Relaxed surfaces of GaLuCs2O4 (Cc)

Miller indices refer to the conventional cell with roughly a = 6.2 Å, b = 10.7 Å, c = 20.9 Å, beta = 90.2°. A slab's termination, or an adsorbate's site, needn't be the most stable one. Unless it was free, the lattice is the bulk crystal's, which may come from another functional.

A (001) slab (16 Cs, 8 Ga, 8 Lu and 32 O atoms), relaxed in r2SCAN with the first 36 atoms held:
64
Lattice="6.1022 0 0 0.0922 10.622 0 0 0 37.3817" pbc="T T F"
Ga 3.128 5.14 12.583
Ga 0.123 10.451 12.583
Cs 3.115 1.694 13.215
Cs 0.11 7.005 13.215
O 2.802 4.934 14.366
O 5.9 10.245 14.366
Cs 6.114 3.472 14.862
Cs 3.109 8.783 14.862
Lu 3.016 5.239 16.385
Lu 6.113 10.55 16.385
O 1.847 0.491 16.902
O 4.944 5.802 16.902
O 4.733 1.404 17.07
O 1.728 6.715 17.07
O 2.534 3.468 17.361
O 5.631 8.779 17.361
Ga 3.009 1.708 17.685
Ga 6.106 7.019 17.685
Cs 6.001 3.597 18.691
Cs 2.996 8.908 18.691
O 2.981 1.408 19.536
O 6.078 6.719 19.536
Cs 5.955 0.1 19.841
Cs 2.95 5.411 19.841
Lu 2.892 1.685 21.613
Lu 5.99 6.996 21.613
O 2.573 3.643 22.136
O 5.67 8.954 22.136
O 1.409 0.601 22.544
O 4.506 5.912 22.544
O 4.588 1.089 22.618
O 1.583 6.4 22.618
Ga 2.9 5.196 23.084
Ga 5.997 10.507 23.084
Cs 6.009 3.488 23.716
Cs 3.004 8.799 23.716
Cs 3.157 4.032 8.91
Cs 0.333 0.185 9.192
O 5.967 3.438 9.181
O 2.39 8.555 9.31
Cs 0.243 6.821 9.417
Lu 0.085 3.419 11.199
Lu 3.145 8.723 11.192
O 5.125 9.393 11.521
O 1.989 4.111 11.589
O 5.972 1.59 12.129
O 4.859 4.633 12.214
O 2.946 6.932 12.209
O 1.872 9.924 12.299
O 2.809 4.745 24.875
O 5.948 10.236 24.927
Cs 3.049 1.672 25.197
Cs 0.076 7.029 25.329
Lu 3.185 5.16 26.811
O 2.814 7.216 26.88
Lu 0.133 10.49 26.933
O 5.214 4.748 27.045
O 2.144 10.17 27.39
O 5.668 1.816 27.516
Ga 3.279 8.799 27.494
Ga 0.228 3.474 27.553
O 1.967 3.738 27.806
O 4.916 9.266 27.953
Cs 3.26 1.496 29.294

A (001) slab (8 Cs, 4 Ga, 4 Lu and 16 O atoms), relaxed in r2SCAN with the first 16 atoms held:
32
Lattice="6.1022 0 0 3.005 5.311 0 0 0 35.8586" pbc="T T F"
Lu 3.176 1.743 13.418
O 3.495 3.701 13.941
O 4.66 0.659 14.349
O 1.481 1.146 14.423
Ga 3.169 5.254 14.889
Cs 6.162 3.545 15.522
O 3.188 4.869 16.672
Cs 3.086 1.72 17.168
Lu 3.028 5.204 18.691
O 6.585 1.849 19.208
O 7.211 4.81 19.376
O 4.332 3.913 19.667
Ga 6.098 3.46 19.991
Cs 2.922 1.684 20.997
O 6.345 3.288 21.842
Cs 8.948 5.232 22.147
Lu 3.065 5.26 8.042
O 4.569 0.874 8.781
O 1.594 0.963 8.776
O 3.133 3.504 8.993
Ga 3.104 1.73 9.5
Cs 6.142 3.559 9.875
O 3.096 1.515 11.315
Cs 0.108 0.113 11.652
Lu 6.038 3.345 23.919
O 4.227 4.17 24.369
O 6.058 1.509 24.835
O 7.451 4.381 24.998
Ga 3.011 5.073 25.482
Cs 2.932 1.624 25.766
O 3.546 4.862 27.189
Cs 5.956 3.408 27.572
